Relaxed structures from a DFT study of an adatom of Bi on free-standing monolayer 2H-MoTe2

They can include metastable forms and reference structures, such as a clean host or a free molecule. Learned potentials proposed many of the starting structures, and made any amorphous part.

A slab (BiMo36Te72, net moment 3 μB), relaxed in HSE06:
109
Lattice="21.0747 0 0 -10.5374 18.2512 0 0 0 20" pbc="T T F"
Te 0.001 2.027 6.521
Te 3.513 2.025 6.527
Te 7.025 2.028 6.521
Te 10.536 2.027 6.517
Te 14.05 2.027 6.515
Te 17.563 2.027 6.517
Te -1.755 5.069 6.517
Te 1.757 5.068 6.52
Te 5.269 5.068 6.521
Te 8.78 5.069 6.517
Te 12.293 5.069 6.515
Te 15.806 5.069 6.515
Te -3.512 8.112 6.515
Te 0.001 8.111 6.517
Te 3.513 8.11 6.518
Te 7.025 8.111 6.517
Te 10.537 8.112 6.515
Te 14.05 8.112 6.515
Te -5.269 11.154 6.517
Te -1.756 11.154 6.516
Te 1.756 11.153 6.516
Te 5.269 11.153 6.517
Te 8.781 11.154 6.517
Te 12.293 11.154 6.517
Te -7.025 14.196 6.52
Te -3.514 14.197 6.52
Te -0.001 14.196 6.518
Te 3.513 14.196 6.517
Te 7.026 14.196 6.518
Te 10.539 14.197 6.52
Te -8.778 17.239 6.527
Te -5.271 17.239 6.528
Te -1.758 17.238 6.52
Te 1.756 17.237 6.517
Te 5.27 17.237 6.517
Te 8.783 17.238 6.52
Mo -0.002 0.001 8.31
Mo 3.512 0.001 8.319
Mo 7.027 0.002 8.31
Mo 10.538 0 8.305
Mo 14.05 0 8.303
Mo 17.562 0 8.305
Mo -1.757 3.043 8.305
Mo 1.754 3.043 8.31
Mo 5.271 3.042 8.31
Mo 8.782 3.043 8.306
Mo 12.294 3.042 8.303
Mo 15.806 3.042 8.302
Mo -3.513 6.084 8.302
Mo 0 6.084 8.305
Mo 3.512 6.083 8.307
Mo 7.026 6.084 8.305
Mo 10.538 6.084 8.303
Mo 14.05 6.084 8.301
Mo -5.268 9.125 8.302
Mo -1.756 9.125 8.303
Mo 1.756 9.126 8.304
Mo 5.269 9.126 8.304
Mo 8.781 9.126 8.303
Mo 12.294 9.125 8.302
Mo -7.025 12.166 8.305
Mo -3.512 12.167 8.304
Mo 0 12.167 8.304
Mo 3.512 12.167 8.304
Mo 7.025 12.167 8.304
Mo 10.537 12.167 8.305
Mo -8.78 15.207 8.309
Mo -5.27 15.207 8.309
Mo -1.757 15.21 8.306
Mo 1.756 15.21 8.304
Mo 5.269 15.209 8.304
Mo 8.782 15.21 8.307
Te -0.004 2.03 10.097
Te 3.512 2.032 10.099
Te 7.029 2.03 10.098
Te 10.54 2.028 10.092
Te 14.05 2.028 10.09
Te 17.56 2.029 10.091
Te -1.758 5.071 10.091
Te 1.755 5.072 10.095
Te 5.27 5.072 10.095
Te 8.783 5.071 10.092
Te 12.294 5.07 10.089
Te 15.806 5.07 10.089
Te -3.513 8.111 10.089
Te -0.001 8.113 10.091
Te 3.512 8.113 10.092
Te 7.026 8.113 10.092
Te 10.538 8.111 10.09
Te 14.05 8.111 10.089
Te -5.268 11.151 10.091
Te -1.756 11.153 10.091
Te 1.756 11.154 10.091
Te 5.269 11.154 10.091
Te 8.781 11.153 10.091
Te 12.293 11.151 10.091
Te -7.025 14.19 10.097
Te -3.511 14.193 10.094
Te 0.001 14.195 10.091
Te 3.512 14.195 10.091
Te 7.024 14.195 10.092
Te 10.536 14.193 10.094
Te -8.784 17.235 10.099
Te -5.265 17.235 10.099
Te -1.753 17.237 10.094
Te 1.757 17.237 10.091
Te 5.268 17.237 10.091
Te 8.778 17.237 10.095
Bi 3.515 0.014 13.485

A slab (BiMo36Te72, net moment 1 μB), relaxed in HSE06:
109
Lattice="21.0747 0 0 -10.5374 18.2512 0 0 0 20" pbc="T T F"
Te -0.006 2.044 6.864
Te 3.518 2.043 6.866
Te 7.023 2.027 6.894
Te 10.538 2.027 6.882
Te 14.049 2.027 6.881
Te 17.564 2.027 6.892
Te -1.757 5.076 6.882
Te 1.757 5.067 6.899
Te 5.27 5.075 6.883
Te 8.781 5.07 6.883
Te 12.293 5.07 6.889
Te 15.806 5.071 6.882
Te -3.511 8.113 6.892
Te 0.001 8.113 6.888
Te 3.512 8.113 6.888
Te 7.024 8.113 6.893
Te 10.537 8.111 6.884
Te 14.05 8.111 6.884
Te -5.265 11.149 6.883
Te 8.777 11.149 6.883
Te -1.756 11.154 6.889
Te 1.756 11.154 6.895
Te 5.268 11.154 6.888
Te 12.294 11.156 6.898
Te -7.018 14.186 6.873
Te -3.518 14.197 6.902
Te 0 14.194 6.887
Te 3.512 14.194 6.886
Te 7.03 14.197 6.901
Te 10.531 14.186 6.872
Te -8.781 17.235 6.926
Te -5.255 17.233 6.861
Te -1.751 17.235 6.882
Te 1.756 17.235 6.891
Te 5.264 17.235 6.881
Te 8.767 17.233 6.859
Mo 3.576 0.03 8.656
Mo 10.534 0.003 8.672
Mo 14.053 0.003 8.672
Mo 21.01 0.031 8.654
Mo 1.756 3.019 8.67
Mo 8.788 3.045 8.671
Mo 12.294 3.037 8.671
Mo 15.799 3.045 8.67
Mo -1.745 3.051 8.67
Mo 5.258 3.051 8.671
Mo -0.008 6.087 8.675
Mo 3.521 6.087 8.676
Mo 7.026 6.079 8.674
Mo 10.533 6.085 8.672
Mo 14.054 6.085 8.672
Mo 17.561 6.079 8.673
Mo -1.751 9.128 8.677
Mo 1.756 9.121 8.678
Mo 5.264 9.128 8.677
Mo 8.786 9.127 8.675
Mo 12.294 9.117 8.673
Mo 15.802 9.127 8.675
Mo -7.007 12.172 8.674
Mo -3.516 12.158 8.677
Mo -0.004 12.171 8.678
Mo 3.517 12.17 8.678
Mo 7.028 12.158 8.677
Mo 10.52 12.173 8.673
Mo 12.294 15.144 8.672
Mo -5.291 15.225 8.675
Mo -1.749 15.215 8.675
Mo 1.756 15.204 8.675
Mo 5.262 15.215 8.675
Mo 8.803 15.225 8.674
Mo -3.514 18.234 8.669
Mo 7.026 18.234 8.667
Te -8.782 17.243 10.347
Te 7.024 2.026 10.448
Te 17.563 2.026 10.447
Te 1.756 5.061 10.45
Te 12.294 11.154 10.449
Te -0.008 2.029 10.468
Te 3.52 2.029 10.469
Te 10.538 2.028 10.461
Te 14.05 2.028 10.461
Te -1.759 5.071 10.464
Te 5.272 5.071 10.465
Te 8.782 5.068 10.462
Te 12.294 5.069 10.455
Te 15.805 5.068 10.461
Te -3.513 8.11 10.458
Te 0 8.111 10.467
Te 3.513 8.111 10.467
Te 7.026 8.111 10.458
Te 10.538 8.11 10.463
Te 14.049 8.11 10.463
Te -5.267 11.148 10.469
Te 8.779 11.149 10.468
Te -1.757 11.154 10.467
Te 1.756 11.154 10.461
Te 5.269 11.154 10.467
Te -7.02 14.185 10.477
Te -3.519 14.201 10.452
Te 0 14.197 10.466
Te 3.513 14.197 10.466
Te 7.032 14.201 10.451
Te 10.532 14.185 10.476
Te -5.268 17.244 10.476
Te -1.755 17.239 10.463
Te 1.757 17.238 10.456
Te 5.268 17.239 10.462
Te 8.78 17.245 10.474
Bi -8.777 17.195 13.141

A slab (BiMo36Te72, charge +2, net moment 1 μB), relaxed in HSE06:
109
Lattice="21.0747 0 0 -10.5374 18.2512 0 0 0 20" pbc="T T F"
Te -0.005 2.036 6.83
Te 3.522 2.035 6.829
Te 10.54 2.029 6.831
Te 14.049 2.028 6.829
Te -1.76 5.071 6.831
Te 5.275 5.072 6.833
Te 8.783 5.069 6.828
Te 12.294 5.071 6.83
Te 15.807 5.071 6.828
Te -3.512 8.112 6.833
Te 0.002 8.111 6.831
Te 3.513 8.109 6.83
Te 7.025 8.112 6.834
Te 10.541 8.11 6.829
Te 14.049 8.109 6.831
Te -5.266 11.149 6.834
Te 8.782 11.147 6.834
Te -1.759 11.153 6.832
Te 1.756 11.155 6.833
Te 5.273 11.154 6.829
Te 12.294 11.155 6.847
Te -7.022 14.181 6.833
Te -0.001 14.198 6.833
Te 3.515 14.195 6.832
Te 10.537 14.182 6.829
Te -5.255 17.241 6.835
Te -1.753 17.238 6.831
Te 1.757 17.239 6.834
Te 5.267 17.239 6.829
Te 8.771 17.239 6.832
Te 7.024 2.029 6.851
Te 17.564 2.029 6.853
Te 1.757 5.059 6.856
Te -3.522 14.202 6.851
Te 7.035 14.202 6.853
Te -8.781 17.238 6.92
Mo 3.587 0.044 8.645
Mo 10.534 0.001 8.624
Mo 14.055 0 8.623
Mo 20.999 0.045 8.644
Mo 1.759 3.01 8.638
Mo 8.791 3.047 8.625
Mo 12.298 3.044 8.621
Mo 15.794 3.049 8.625
Mo -1.74 3.053 8.634
Mo 5.255 3.053 8.634
Mo -3.512 6.083 8.624
Mo -0.016 6.086 8.627
Mo 3.528 6.085 8.627
Mo 7.032 6.083 8.623
Mo 10.535 6.083 8.621
Mo 14.053 6.079 8.621
Mo -1.753 9.124 8.622
Mo 1.76 9.124 8.622
Mo 5.264 9.128 8.622
Mo 8.787 9.119 8.623
Mo 12.294 9.12 8.625
Mo 15.804 9.123 8.624
Mo -7.011 12.164 8.634
Mo -3.514 12.163 8.627
Mo -0.005 12.168 8.622
Mo 3.519 12.165 8.621
Mo 7.029 12.159 8.626
Mo 10.524 12.17 8.633
Mo 12.293 15.126 8.644
Mo -5.293 15.221 8.638
Mo -1.751 15.217 8.627
Mo 1.76 15.211 8.622
Mo 5.261 15.221 8.626
Mo 8.811 15.221 8.637
Mo -3.501 18.24 8.635
Mo 7.019 18.236 8.633
Te -8.781 17.238 10.282
Te 7.034 2.035 10.41
Te 10.544 2.03 10.414
Te 14.046 2.028 10.416
Te 17.554 2.034 10.407
Te -0.011 2.053 10.445
Te 3.528 2.052 10.446
Te -1.763 5.081 10.424
Te 1.757 5.071 10.404
Te 5.279 5.083 10.422
Te 8.786 5.073 10.417
Te 12.293 5.071 10.411
Te 15.805 5.073 10.416
Te -3.512 8.113 10.412
Te 0.002 8.115 10.415
Te 3.513 8.114 10.416
Te 7.024 8.113 10.41
Te 10.539 8.106 10.416
Te 14.05 8.105 10.414
Te -5.259 11.141 10.422
Te 8.775 11.139 10.419
Te 12.293 11.143 10.412
Te -1.754 11.151 10.415
Te 1.757 11.155 10.409
Te 5.269 11.152 10.416
Te -7.011 14.167 10.441
Te -3.512 14.196 10.41
Te 0.004 14.195 10.413
Te 3.511 14.193 10.413
Te 7.025 14.196 10.405
Te 10.525 14.168 10.443
Te -5.237 17.238 10.44
Te -1.741 17.236 10.425
Te 1.757 17.238 10.411
Te 5.256 17.237 10.425
Te 8.752 17.235 10.441
Bi -8.788 17.246 13.172

A slab (BiMo36Te72, charge -1), relaxed in r2SCAN+rVV10:
109
Lattice="21.2375 0 0 -10.6187 18.3922 0 0 0 20" pbc="T T F"
Te 7.074 2.041 6.928
Te 10.62 2.042 6.92
Te 14.161 2.042 6.919
Te 17.708 2.041 6.926
Te 0.003 2.065 6.881
Te 3.542 2.065 6.883
Te -1.765 5.117 6.917
Te 1.772 5.108 6.937
Te 5.309 5.117 6.919
Te 8.848 5.111 6.92
Te 12.391 5.11 6.926
Te 15.934 5.111 6.919
Te -3.533 8.178 6.931
Te 0.005 8.178 6.928
Te 3.539 8.178 6.928
Te 7.077 8.178 6.931
Te 10.619 8.178 6.919
Te 14.163 8.178 6.919
Te -5.3 11.24 6.917
Te -1.764 11.242 6.928
Te 1.772 11.241 6.937
Te 5.308 11.242 6.927
Te 8.844 11.24 6.917
Te 12.391 11.249 6.925
Te -7.06 14.296 6.881
Te -3.54 14.308 6.937
Te 0.003 14.303 6.928
Te 3.541 14.303 6.927
Te 7.084 14.308 6.936
Te 10.604 14.296 6.881
Te -8.846 17.372 6.939
Te -5.29 17.363 6.883
Te -1.763 17.367 6.919
Te 1.772 17.367 6.931
Te 5.307 17.367 6.917
Te 8.834 17.362 6.881
Mo 3.611 0.042 8.674
Mo 10.616 0.002 8.718
Mo 14.165 0.002 8.717
Mo 21.171 0.041 8.672
Mo 1.772 3.037 8.709
Mo -1.745 3.073 8.704
Mo 5.289 3.073 8.706
Mo 8.855 3.069 8.712
Mo 12.391 3.061 8.714
Mo 15.927 3.069 8.71
Mo -3.535 6.128 8.716
Mo -0.006 6.137 8.72
Mo 3.55 6.138 8.721
Mo 7.08 6.128 8.717
Mo 10.617 6.135 8.714
Mo 14.166 6.135 8.714
Mo -5.31 9.201 8.716
Mo -1.761 9.202 8.723
Mo 1.772 9.194 8.726
Mo 5.305 9.202 8.724
Mo 8.854 9.201 8.716
Mo 12.391 9.193 8.71
Mo -7.06 12.279 8.704
Mo -3.537 12.253 8.72
Mo -0.001 12.265 8.726
Mo 3.545 12.265 8.726
Mo 7.081 12.253 8.719
Mo 10.605 12.279 8.703
Mo 12.391 15.249 8.671
Mo -5.333 15.343 8.709
Mo -1.759 15.333 8.721
Mo 1.772 15.32 8.724
Mo 5.303 15.333 8.719
Mo 8.877 15.343 8.707
Mo -3.543 18.371 8.706
Mo 7.088 18.371 8.703
Te -8.847 17.371 10.405
Te 0.004 2.025 10.518
Te 3.539 2.025 10.519
Te 7.07 2.039 10.492
Te 10.618 2.045 10.51
Te 14.165 2.045 10.509
Te 17.712 2.038 10.49
Te -1.766 5.102 10.512
Te 1.772 5.092 10.499
Te 5.31 5.103 10.513
Te 8.85 5.108 10.51
Te 12.391 5.111 10.504
Te 15.932 5.107 10.509
Te -3.539 8.175 10.508
Te 0.002 8.173 10.52
Te 3.542 8.173 10.521
Te 7.083 8.176 10.508
Te 10.623 8.179 10.509
Te 14.159 8.179 10.509
Te -5.314 11.247 10.512
Te -1.771 11.243 10.52
Te 1.772 11.241 10.517
Te 5.315 11.243 10.52
Te 8.858 11.247 10.512
Te 12.391 11.254 10.49
Te -7.094 14.318 10.518
Te -3.553 14.315 10.499
Te 0 14.308 10.521
Te 3.545 14.308 10.52
Te 7.098 14.316 10.498
Te 10.637 14.318 10.518
Te -5.326 17.38 10.519
Te -1.775 17.374 10.513
Te 1.773 17.373 10.508
Te 5.32 17.375 10.512
Te 8.87 17.38 10.518
Bi -8.85 17.37 13.119

A slab (BiMo36Te72, charge -1, net moment 2 μB), relaxed in r2SCAN+rVV10:
109
Lattice="21.2375 0 0 -10.6187 18.3922 0 0 0 20" pbc="T T F"
Te 0.006 2.045 6.83
Te 7.076 2.045 6.828
Te 10.615 2.041 6.831
Te 14.159 2.041 6.829
Te 17.703 2.041 6.83
Te -1.764 5.112 6.832
Te 1.775 5.105 6.842
Te 5.305 5.103 6.844
Te 8.845 5.111 6.833
Te 12.387 5.11 6.828
Te 15.931 5.11 6.829
Te -3.534 8.177 6.831
Te 0.003 8.176 6.84
Te 3.54 8.175 6.842
Te 7.076 8.176 6.839
Te 10.614 8.176 6.832
Te 14.159 8.179 6.83
Te -5.307 11.244 6.831
Te -1.771 11.246 6.843
Te 1.77 11.239 6.841
Te 5.308 11.239 6.842
Te 8.851 11.246 6.844
Te 12.385 11.241 6.827
Te -0.006 14.303 6.843
Te 3.539 14.301 6.84
Te 7.086 14.302 6.841
Te -1.772 17.366 6.832
Te 1.77 17.365 6.831
Te 5.31 17.364 6.832
Te 8.851 17.364 6.83
Te 3.541 2.03 6.856
Te -7.079 14.319 6.854
Te -3.55 14.311 6.852
Te 10.631 14.311 6.855
Te -8.837 17.364 6.851
Te -5.321 17.364 6.855
Mo 7.086 0.009 8.613
Mo 21.229 0.004 8.61
Mo -1.767 3.068 8.623
Mo 1.768 3.065 8.637
Mo 5.318 3.061 8.638
Mo 8.847 3.068 8.624
Mo 12.39 3.066 8.62
Mo 15.929 3.065 8.62
Mo -3.537 6.132 8.624
Mo 0.003 6.131 8.631
Mo 3.538 6.135 8.637
Mo 7.079 6.132 8.631
Mo 10.618 6.131 8.624
Mo 14.159 6.13 8.62
Mo -5.304 9.195 8.623
Mo -1.769 9.196 8.631
Mo 1.772 9.198 8.636
Mo 5.308 9.197 8.636
Mo 8.847 9.196 8.631
Mo 12.386 9.197 8.623
Mo -3.543 12.262 8.637
Mo 0.004 12.259 8.637
Mo 3.539 12.259 8.636
Mo 7.074 12.26 8.636
Mo 10.627 12.256 8.637
Mo 14.154 12.25 8.612
Mo -1.772 15.33 8.638
Mo 1.77 15.326 8.631
Mo 5.31 15.324 8.631
Mo 8.848 15.33 8.637
Mo 0.004 18.388 8.624
Mo 3.539 18.39 8.624
Mo 7.078 18.388 8.623
Mo -8.835 15.336 8.664
Mo -5.317 15.331 8.664
Mo -7.081 18.376 8.665
Te -0.004 2.036 10.422
Te 3.541 2.047 10.438
Te 7.086 2.039 10.428
Te 10.619 2.043 10.413
Te 14.159 2.045 10.415
Te 17.699 2.043 10.413
Te -1.77 5.107 10.42
Te 1.768 5.108 10.429
Te 5.311 5.107 10.427
Te 8.851 5.107 10.42
Te 12.391 5.108 10.415
Te 15.928 5.108 10.414
Te -3.541 8.174 10.421
Te -0.001 8.173 10.425
Te 3.54 8.176 10.432
Te 7.081 8.173 10.426
Te 10.621 8.174 10.419
Te 14.159 8.174 10.413
Te -5.318 11.238 10.422
Te -1.772 11.239 10.428
Te 1.771 11.239 10.433
Te 5.308 11.239 10.432
Te 8.852 11.239 10.427
Te 12.397 11.236 10.427
Te -3.535 14.302 10.441
Te 0 14.307 10.428
Te 3.54 14.306 10.425
Te 7.08 14.307 10.429
Te 10.616 14.302 10.437
Te -1.773 17.379 10.423
Te 1.77 17.372 10.421
Te 5.311 17.372 10.419
Te 8.853 17.377 10.423
Te -7.079 14.313 10.473
Te -8.842 17.366 10.478
Te -5.316 17.366 10.473
Bi -7.07 16.335 13.173

A slab (BiMo36Te72, charge -1, net moment 2 μB), relaxed in HSE06:
109
Lattice="21.0747 0 0 -10.5374 18.2512 0 0 0 20" pbc="T T F"
Te 0.007 2.027 6.804
Te 3.513 2.011 6.834
Te 7.019 2.026 6.806
Te 10.533 2.025 6.802
Te 14.05 2.025 6.797
Te 17.568 2.025 6.8
Te -1.751 5.071 6.802
Te 1.762 5.063 6.813
Te 5.264 5.063 6.815
Te 8.776 5.07 6.803
Te 12.291 5.071 6.797
Te 15.809 5.071 6.797
Te -3.508 8.115 6.801
Te 0.003 8.113 6.808
Te 3.513 8.111 6.811
Te 7.022 8.113 6.807
Te 10.534 8.115 6.801
Te 14.05 8.117 6.8
Te -5.266 11.16 6.804
Te -1.759 11.161 6.814
Te 1.756 11.154 6.81
Te 5.269 11.154 6.81
Te 8.784 11.161 6.813
Te 12.292 11.159 6.802
Te -7.024 14.213 6.834
Te -3.526 14.204 6.833
Te -0.008 14.195 6.814
Te 3.512 14.193 6.808
Te 7.033 14.194 6.812
Te 10.553 14.204 6.832
Te -8.765 17.229 6.833
Te -5.283 17.229 6.835
Te -1.76 17.233 6.807
Te 1.755 17.232 6.803
Te 5.27 17.232 6.802
Te 8.786 17.232 6.804
Mo 7.032 0.005 8.584
Mo 14.05 -0.002 8.586
Mo 21.068 0.004 8.581
Mo -1.754 3.044 8.587
Mo 1.752 3.042 8.604
Mo 5.274 3.04 8.605
Mo 8.78 3.044 8.588
Mo 12.294 3.042 8.582
Mo 15.806 3.042 8.581
Mo -3.511 6.085 8.585
Mo 0.002 6.085 8.593
Mo 3.512 6.087 8.599
Mo 7.024 6.085 8.593
Mo 10.537 6.084 8.585
Mo 14.05 6.083 8.581
Mo -5.265 9.126 8.586
Mo -1.755 9.126 8.593
Mo 1.758 9.127 8.596
Mo 5.268 9.126 8.596
Mo 8.779 9.126 8.592
Mo 12.291 9.126 8.586
Mo -3.515 12.165 8.604
Mo 0.003 12.166 8.6
Mo 3.513 12.166 8.596
Mo 7.022 12.166 8.598
Mo 10.542 12.164 8.602
Mo 14.049 12.159 8.58
Mo -8.767 15.218 8.639
Mo -5.28 15.216 8.64
Mo -1.755 15.213 8.605
Mo 1.757 15.208 8.594
Mo 5.269 15.207 8.592
Mo 8.779 15.213 8.603
Mo -7.025 18.236 8.641
Mo 0.002 18.248 8.589
Mo 7.024 18.249 8.586
Te -0.007 2.022 10.383
Te 3.512 2.037 10.4
Te 7.032 2.023 10.385
Te 10.539 2.029 10.37
Te 14.051 2.03 10.369
Te 17.562 2.028 10.369
Te -1.757 5.069 10.374
Te 1.754 5.071 10.385
Te 5.271 5.071 10.385
Te 8.783 5.069 10.375
Te 12.296 5.069 10.369
Te 15.805 5.069 10.368
Te -3.514 8.111 10.374
Te -0.001 8.111 10.379
Te 3.513 8.114 10.385
Te 7.026 8.112 10.379
Te 10.539 8.111 10.374
Te 14.05 8.111 10.368
Te 12.302 11.15 10.383
Te -5.277 11.15 10.382
Te -1.756 11.151 10.385
Te 1.759 11.152 10.385
Te 5.267 11.152 10.385
Te 8.782 11.151 10.383
Te -7.025 14.202 10.443
Te -3.504 14.19 10.4
Te 0.003 14.197 10.386
Te 3.513 14.196 10.38
Te 7.023 14.197 10.384
Te 10.53 14.191 10.397
Te -8.774 17.233 10.445
Te -5.274 17.233 10.445
Te -1.757 17.246 10.384
Te 1.757 17.239 10.376
Te 5.27 17.239 10.374
Te 8.783 17.245 10.382
Bi -7.033 16.217 13.203

A slab (BiMo36Te72, charge -2, net moment 1 μB), relaxed in r2SCAN+rVV10:
109
Lattice="21.2375 0 0 -10.6187 18.3922 0 0 0 20" pbc="T T F"
Te -0.008 2.037 6.827
Te 3.54 2.04 6.8
Te 7.082 2.038 6.8
Te 10.623 2.038 6.801
Te 14.165 2.038 6.798
Te 17.714 2.037 6.826
Te -1.765 5.093 6.827
Te 1.769 5.109 6.799
Te 5.308 5.107 6.799
Te 8.852 5.106 6.795
Te 12.397 5.105 6.799
Te 15.938 5.108 6.799
Te -3.531 8.168 6.811
Te -0.001 8.169 6.812
Te 3.538 8.177 6.8
Te 7.08 8.176 6.795
Te 10.624 8.176 6.795
Te 14.166 8.176 6.799
Te -5.304 11.241 6.808
Te -1.766 11.241 6.809
Te 1.771 11.242 6.808
Te 5.309 11.244 6.801
Te 8.852 11.246 6.799
Te 12.395 11.243 6.799
Te -7.079 14.313 6.812
Te -3.536 14.305 6.809
Te 0.004 14.306 6.81
Te 3.546 14.313 6.811
Te 7.079 14.31 6.798
Te 10.624 14.312 6.8
Te -8.859 17.38 6.827
Te -5.314 17.37 6.812
Te -1.766 17.367 6.808
Te 1.781 17.369 6.811
Te 5.327 17.379 6.829
Te 8.852 17.385 6.827
Mo 3.543 0.007 8.605
Mo 7.082 0 8.596
Mo 14.161 0.007 8.605
Mo 17.716 0.009 8.636
Mo 21.227 0.009 8.636
Mo 19.471 3.049 8.636
Mo 1.782 3.072 8.582
Mo 5.314 3.062 8.589
Mo 8.852 3.064 8.588
Mo 12.394 3.06 8.589
Mo 15.921 3.069 8.581
Mo 0.011 6.128 8.605
Mo 3.54 6.134 8.589
Mo 7.083 6.132 8.584
Mo 10.622 6.13 8.584
Mo 14.167 6.132 8.588
Mo 17.697 6.127 8.604
Mo -5.306 9.195 8.595
Mo -1.766 9.201 8.602
Mo 1.773 9.197 8.596
Mo 5.312 9.196 8.588
Mo 8.851 9.196 8.584
Mo 12.393 9.197 8.588
Mo -7.077 12.262 8.595
Mo -3.534 12.263 8.6
Mo 0.002 12.263 8.601
Mo 3.542 12.265 8.596
Mo 7.079 12.266 8.589
Mo 10.626 12.265 8.589
Mo -5.302 15.325 8.602
Mo -1.767 15.324 8.601
Mo 1.771 15.326 8.602
Mo 5.319 15.323 8.605
Mo 8.849 15.316 8.582
Mo 12.386 15.326 8.605
Mo 0.005 18.39 8.596
Te 0.001 2.043 10.442
Te 7.082 2.046 10.383
Te 10.623 2.046 10.382
Te 17.704 2.043 10.442
Te 3.542 2.053 10.39
Te 14.163 2.051 10.391
Te -1.765 5.114 10.404
Te 1.78 5.104 10.391
Te 5.313 5.11 10.375
Te 8.852 5.111 10.377
Te 12.392 5.108 10.375
Te 15.926 5.102 10.389
Te -3.538 8.173 10.391
Te 0.006 8.174 10.391
Te 3.545 8.174 10.382
Te 7.084 8.174 10.377
Te 10.621 8.174 10.376
Te 14.16 8.172 10.382
Te -5.308 11.239 10.386
Te -1.767 11.242 10.394
Te 1.775 11.24 10.388
Te 5.315 11.24 10.382
Te 8.852 11.241 10.375
Te 12.389 11.239 10.382
Te -7.078 14.304 10.391
Te -3.535 14.304 10.394
Te 0.003 14.305 10.394
Te 3.545 14.305 10.393
Te 7.09 14.303 10.392
Te 10.613 14.304 10.389
Te -8.841 17.369 10.405
Te -5.306 17.373 10.391
Te -1.766 17.372 10.387
Te 1.774 17.372 10.393
Te 5.309 17.368 10.404
Te 8.853 17.373 10.441
Bi 19.479 1.026 13.205

A slab (BiMo36Te72, charge -2, net moment 1 μB), relaxed in r2SCAN+rVV10:
109
Lattice="21.2375 0 0 -10.6187 18.3922 0 0 0 20" pbc="T T F"
Te 7.076 2.039 6.912
Te 10.623 2.041 6.903
Te 14.164 2.041 6.903
Te 17.711 2.039 6.911
Te 0.006 2.058 6.875
Te 3.544 2.058 6.874
Te -1.762 5.113 6.904
Te 1.775 5.103 6.921
Te 5.312 5.113 6.903
Te 8.851 5.11 6.904
Te 12.394 5.109 6.908
Te 15.936 5.11 6.904
Te -3.531 8.177 6.913
Te 0.007 8.176 6.913
Te 3.543 8.176 6.912
Te 7.081 8.177 6.913
Te 10.622 8.178 6.904
Te 14.165 8.178 6.904
Te -5.3 11.241 6.904
Te -1.763 11.242 6.912
Te 1.775 11.24 6.919
Te 5.313 11.242 6.912
Te 8.85 11.241 6.904
Te 12.394 11.249 6.907
Te -7.06 14.299 6.875
Te -3.54 14.309 6.92
Te 0.005 14.304 6.912
Te 3.545 14.303 6.912
Te 7.089 14.308 6.919
Te 10.611 14.298 6.875
Te -8.843 17.371 6.934
Te -5.291 17.362 6.872
Te -1.762 17.366 6.904
Te 1.775 17.367 6.913
Te 5.313 17.366 6.904
Te 8.841 17.363 6.873
Mo 3.611 0.035 8.667
Mo 10.621 0.001 8.698
Mo 14.167 0.001 8.698
Mo 21.178 0.035 8.667
Mo 1.775 3.037 8.695
Mo -1.743 3.069 8.689
Mo 5.292 3.07 8.689
Mo 8.857 3.066 8.692
Mo 12.393 3.061 8.695
Mo 15.93 3.066 8.692
Mo -3.532 6.128 8.698
Mo -0.002 6.133 8.702
Mo 3.552 6.133 8.702
Mo 7.082 6.127 8.698
Mo 10.621 6.134 8.695
Mo 14.167 6.134 8.695
Mo -5.306 9.201 8.698
Mo -1.76 9.2 8.704
Mo 1.775 9.194 8.706
Mo 5.31 9.2 8.704
Mo 8.856 9.2 8.698
Mo 12.393 9.197 8.692
Mo -7.063 12.276 8.689
Mo -3.536 12.257 8.702
Mo 0.002 12.264 8.707
Mo 3.548 12.264 8.706
Mo 7.085 12.256 8.701
Mo 10.614 12.276 8.689
Mo -5.328 15.344 8.695
Mo -1.76 15.33 8.702
Mo 1.775 15.323 8.704
Mo 5.31 15.33 8.701
Mo 8.877 15.342 8.695
Mo 12.394 15.255 8.666
Mo -3.543 18.371 8.689
Mo 7.093 18.372 8.689
Te -8.843 17.371 10.405
Te 0.006 2.028 10.503
Te 3.544 2.027 10.503
Te 7.074 2.038 10.472
Te 10.621 2.045 10.487
Te 14.166 2.045 10.487
Te 17.713 2.038 10.473
Te -1.764 5.102 10.492
Te 1.775 5.093 10.481
Te 5.314 5.102 10.492
Te 8.853 5.106 10.486
Te 12.394 5.11 10.482
Te 15.934 5.107 10.486
Te -3.536 8.174 10.487
Te 0.005 8.172 10.497
Te 3.545 8.172 10.497
Te 7.086 8.174 10.487
Te 10.626 8.178 10.486
Te 14.161 8.178 10.486
Te -5.311 11.246 10.491
Te -1.768 11.242 10.497
Te 1.775 11.24 10.495
Te 5.318 11.242 10.497
Te 8.86 11.245 10.49
Te 12.394 11.251 10.476
Te -7.087 14.314 10.502
Te -3.549 14.314 10.482
Te 0.003 14.308 10.498
Te 3.547 14.308 10.497
Te 7.099 14.313 10.482
Te 10.637 14.314 10.501
Te -5.318 17.378 10.506
Te -1.771 17.374 10.491
Te 1.775 17.373 10.488
Te 5.321 17.373 10.49
Te 8.867 17.377 10.504
Bi -8.838 17.348 13.128
